Relaxed structures: GaS on GaGeTe

In the stack, the two sheets are strained by up to about 3% to share a cell.

The stack (Ga14Ge6S8Te6), relaxed in r2SCAN+rVV10:
34
Lattice="7.0815 0 0 3.5407 6.1327 0 0 0 30.5197" pbc="T T F"
Te 2.36 0 7.01
Te 5.902 2.043 7.01
Te 2.361 4.088 7.01
Ga 4.717 0 8.256
Ga 1.182 2.047 8.256
Ga 4.723 4.085 8.256
Ge 4.722 0 10.687
Ge 1.18 2.043 10.688
Ge 4.72 4.089 10.687
Ge 3.541 2.044 11.479
Ge 7.081 4.088 11.479
Ge 3.541 6.132 11.479
Ga 0 0 13.913
Ga 3.541 2.044 13.912
Ga 7.082 4.088 13.915
Te 2.363 0.005 15.16
Te 5.898 2.044 15.166
Te 2.362 4.083 15.164
S 3.849 2.214 18.909
S 7.395 2.215 18.914
S 5.619 5.276 18.92
S 9.16 5.285 18.916
Ga 0.31 0.172 20.007
Ga 3.851 0.172 20.007
Ga 2.081 3.237 20.006
Ga 5.621 3.236 20.006
Ga 0.31 0.171 22.439
Ga 3.851 0.171 22.438
Ga 2.081 3.238 22.438
Ga 5.621 3.236 22.438
S 3.851 2.215 23.531
S 7.392 2.215 23.53
S 5.621 5.281 23.53
S 9.162 5.281 23.53
